Relaxed crystal structures

Ti2NbC2 (C2/c), relaxed in r2SCAN:
{"group": "C2/c", "cell": {"a": 5.342, "b": 9.266, "c": 5.353, "beta": 108.85}, "sites": [["Ti", "4e", 0, 0.0681, 0.25], ["Ti", "4e", 0, 0.7514, 0.25], ["Nb", "4e", 0, 0.4311, 0.25], ["C", "8f", 0.2462, 0.0863, 0.0016]]}

TiRuB3 (R-3m), relaxed in r2SCAN:
{"group": "R-3m", "cell": {"a": 3.042, "c": 34.212}, "sites": [["Ti", "6c", 0, 0, 0.0477], ["Ru", "6c", 0, 0, 0.1339], ["B", "6c", 0, 0, 0.3332], ["B", "6c", 0, 0, 0.4264], ["B", "6c", 0, 0, 0.2396]]}

Ti4IrB3C2 (P-3m1), relaxed in r2SCAN:
{"group": "P-3m1", "cell": {"a": 3.01, "c": 25.924}, "sites": [["Ti", "2c", 0, 0, 0.0622], ["Ti", "2c", 0, 0, 0.1896], ["Ti", "2d", "2/3", "1/3", 0.2834], ["Ti", "2d", "1/3", "2/3", 0.3787], ["B", "2d", "1/3", "2/3", -0.0004], ["B", "2d", "1/3", "2/3", 0.1235], ["B", "2d", "2/3", "1/3", 0.1254], ["C", "2d", "1/3", "2/3", 0.2359], ["C", "2c", 0, 0, 0.3344], ["Ir", "2d", "2/3", "1/3", 0.4579]]}

Ti4Ir2B3C2 (P-3m1), no spin, relaxed in r2SCAN:
{"group": "P-3m1", "cell": {"a": 2.987, "c": 30.101}, "sites": [["Ti", "2c", 0, 0, 0.0538], ["Ti", "2c", 0, 0, 0.1637], ["Ti", "2d", "2/3", "1/3", 0.2448], ["Ti", "2d", "1/3", "2/3", 0.3271], ["B", "2d", "1/3", "2/3", -0.0003], ["B", "2d", "1/3", "2/3", 0.1067], ["B", "2d", "2/3", "1/3", 0.1083], ["C", "2d", "1/3", "2/3", 0.2038], ["C", "2c", 0, 0, 0.289], ["Ir", "2d", "2/3", "1/3", 0.3969], ["Ir", "2d", "1/3", "2/3", 0.4662]]}

Ti11Pt3B12C4 (P-3m1), relaxed in r2SCAN:
{"group": "P-3m1", "cell": {"a": 3.017, "c": 37.872}, "sites": [["Ti", "1a", 0, 0, 0], ["Ti", "2c", 0, 0, 0.0852], ["Ti", "2c", 0, 0, 0.1703], ["Ti", "2c", 0, 0, 0.2573], ["Ti", "2d", "2/3", "1/3", 0.3212], ["Ti", "2d", "1/3", "2/3", 0.386], ["B", "2d", "1/3", "2/3", 0.0426], ["B", "2d", "2/3", "1/3", 0.0426], ["B", "2d", "1/3", "2/3", 0.1276], ["B", "2d", "2/3", "1/3", 0.1279], ["B", "2d", "1/3", "2/3", 0.2123], ["B", "2d", "2/3", "1/3", 0.2134], ["C", "2d", "1/3", "2/3", 0.2891], ["C", "2c", 0, 0, 0.3565], ["Pt", "2d", "2/3", "1/3", 0.4403], ["Pt", "1b", 0, 0, 0.5]]}

Ti2Pt3B6 (R-3m), no spin, relaxed in r2SCAN:
{"group": "R-3m", "cell": {"a": 3.073, "c": 40.692}, "sites": [["Ti", "6c", 0, 0, 0.04], ["Pt", "6c", 0, 0, 0.1141], ["Pt", "3b", 0, 0, 0.5], ["B", "6c", 0, 0, 0.3333], ["B", "6c", 0, 0, 0.4103], ["B", "6c", 0, 0, 0.2563]]}

Ti4Pt2B9 (P3m1), relaxed in r2SCAN:
{"group": "P3m1", "cell": {"a": 3.056, "c": 35.119}, "sites": [["Ti", "1a", 0, 0, 0.0436], ["Ti", "1a", 0, 0, 0.1355], ["Ti", "1a", 0, 0, 0.2269], ["Ti", "1a", 0, 0, 0.3182], ["Ti", "1a", 0, 0, 0.4096], ["Ti", "1a", 0, 0, 0.5008], ["Ti", "1a", 0, 0, 0.5924], ["Ti", "1a", 0, 0, 0.6819], ["B", "1b", "1/3", "2/3", 0.0008], ["B", "1c", "2/3", "1/3", 0.0006], ["B", "1b", "1/3", "2/3", 0.0901], ["B", "1c", "2/3", "1/3", 0.09], ["B", "1b", "1/3", "2/3", 0.1813], ["B", "1c", "2/3", "1/3", 0.1812], ["B", "1b", "1/3", "2/3", 0.2725], ["B", "1c", "2/3", "1/3", 0.2725], ["B", "1b", "1/3", "2/3", 0.3639], ["B", "1c", "2/3", "1/3", 0.3639], ["B", "1b", "1/3", "2/3", 0.4552], ["B", "1c", "2/3", "1/3", 0.4552], ["B", "1b", "1/3", "2/3", 0.5465], ["B", "1c", "2/3", "1/3", 0.5467], ["B", "1b", "1/3", "2/3", 0.638], ["B", "1c", "2/3", "1/3", 0.6386], ["Pt", "1b", "1/3", "2/3", 0.7459], ["B", "1c", "2/3", "1/3", 0.78], ["Pt", "1a", 0, 0, 0.8191], ["B", "1c", "2/3", "1/3", 0.8605], ["Pt", "1b", "1/3", "2/3", 0.8914], ["Pt", "1a", 0, 0, 0.9567]]}

Ti4Pt2B9 (P3m1), no spin, relaxed in r2SCAN:
{"group": "P3m1", "cell": {"a": 3.04, "c": 35.452}, "sites": [["Ti", "1a", 0, 0, 0.0431], ["Ti", "1a", 0, 0, 0.1342], ["Ti", "1a", 0, 0, 0.225], ["Ti", "1a", 0, 0, 0.3155], ["Ti", "1a", 0, 0, 0.4063], ["Ti", "1a", 0, 0, 0.4968], ["Ti", "1a", 0, 0, 0.5878], ["Ti", "1a", 0, 0, 0.6769], ["B", "1b", "1/3", "2/3", 0.0005], ["B", "1c", "2/3", "1/3", 0.0004], ["B", "1b", "1/3", "2/3", 0.0892], ["B", "1c", "2/3", "1/3", 0.0892], ["B", "1b", "1/3", "2/3", 0.1797], ["B", "1c", "2/3", "1/3", 0.1797], ["B", "1b", "1/3", "2/3", 0.2703], ["B", "1c", "2/3", "1/3", 0.2703], ["B", "1b", "1/3", "2/3", 0.3609], ["B", "1c", "2/3", "1/3", 0.3609], ["B", "1b", "1/3", "2/3", 0.4516], ["B", "1c", "2/3", "1/3", 0.4516], ["B", "1b", "1/3", "2/3", 0.5422], ["B", "1c", "2/3", "1/3", 0.5424], ["B", "1b", "1/3", "2/3", 0.633], ["B", "1c", "2/3", "1/3", 0.6336], ["Pt", "1b", "1/3", "2/3", 0.7404], ["B", "1c", "2/3", "1/3", 0.7764], ["Pt", "1b", "1/3", "2/3", 0.8164], ["B", "1c", "2/3", "1/3", 0.8589], ["Pt", "1b", "1/3", "2/3", 0.8916], ["Pt", "1a", 0, 0, 0.9565]]}

Ti4Pt2B9 (P3m1), relaxed in PBEsol:
{"group": "P3m1", "cell": {"a": 3.031, "c": 35.051}, "sites": [["Ti", "1a", 0, 0, 0.0431], ["Ti", "1a", 0, 0, 0.1341], ["Ti", "1a", 0, 0, 0.2249], ["Ti", "1a", 0, 0, 0.3155], ["Ti", "1a", 0, 0, 0.4062], ["Ti", "1a", 0, 0, 0.4968], ["Ti", "1a", 0, 0, 0.5877], ["Ti", "1a", 0, 0, 0.677], ["B", "1b", "1/3", "2/3", 0.0003], ["B", "1c", "2/3", "1/3", 0.0004], ["B", "1b", "1/3", "2/3", 0.0891], ["B", "1c", "2/3", "1/3", 0.0891], ["B", "1b", "1/3", "2/3", 0.1796], ["B", "1c", "2/3", "1/3", 0.1796], ["B", "1b", "1/3", "2/3", 0.2702], ["B", "1c", "2/3", "1/3", 0.2702], ["B", "1b", "1/3", "2/3", 0.3608], ["B", "1c", "2/3", "1/3", 0.3608], ["B", "1b", "1/3", "2/3", 0.4515], ["B", "1c", "2/3", "1/3", 0.4515], ["B", "1b", "1/3", "2/3", 0.5422], ["B", "1c", "2/3", "1/3", 0.5423], ["B", "1b", "1/3", "2/3", 0.633], ["B", "1c", "2/3", "1/3", 0.6335], ["Pt", "1b", "1/3", "2/3", 0.7395], ["B", "1a", 0, 0, 0.7748], ["Pt", "1b", "1/3", "2/3", 0.8161], ["B", "1a", 0, 0, 0.8582], ["Pt", "1b", "1/3", "2/3", 0.892], ["Pt", "1a", 0, 0, 0.9563]]}

Ti4Pt2B9 (P3m1), relaxed in r2SCAN:
{"group": "P3m1", "cell": {"a": 3.015, "c": 36.234}, "sites": [["Ti", "1a", 0, 0, 0.0421], ["Ti", "1a", 0, 0, 0.1306], ["Ti", "1a", 0, 0, 0.22], ["Ti", "1a", 0, 0, 0.3089], ["Ti", "1a", 0, 0, 0.398], ["Ti", "1a", 0, 0, 0.4869], ["Ti", "1a", 0, 0, 0.5763], ["Ti", "1a", 0, 0, 0.664], ["B", "1b", "1/3", "2/3", -0.0019], ["B", "1c", "2/3", "1/3", 0.9991], ["B", "1b", "1/3", "2/3", 0.0862], ["B", "1c", "2/3", "1/3", 0.0864], ["B", "1b", "1/3", "2/3", 0.1753], ["B", "1c", "2/3", "1/3", 0.1753], ["B", "1b", "1/3", "2/3", 0.2644], ["B", "1c", "2/3", "1/3", 0.2644], ["B", "1b", "1/3", "2/3", 0.3534], ["B", "1c", "2/3", "1/3", 0.3535], ["B", "1b", "1/3", "2/3", 0.4425], ["B", "1c", "2/3", "1/3", 0.4425], ["B", "1b", "1/3", "2/3", 0.5315], ["B", "1c", "2/3", "1/3", 0.5317], ["B", "1b", "1/3", "2/3", 0.6207], ["B", "1c", "2/3", "1/3", 0.6212], ["Pt", "1b", "1/3", "2/3", 0.724], ["B", "1a", 0, 0, 0.7653], ["Pt", "1b", "1/3", "2/3", 0.799], ["Pt", "1c", "2/3", "1/3", 0.8644], ["B", "1b", "1/3", "2/3", 0.8996], ["Pt", "1c", "2/3", "1/3", 0.9387]]}
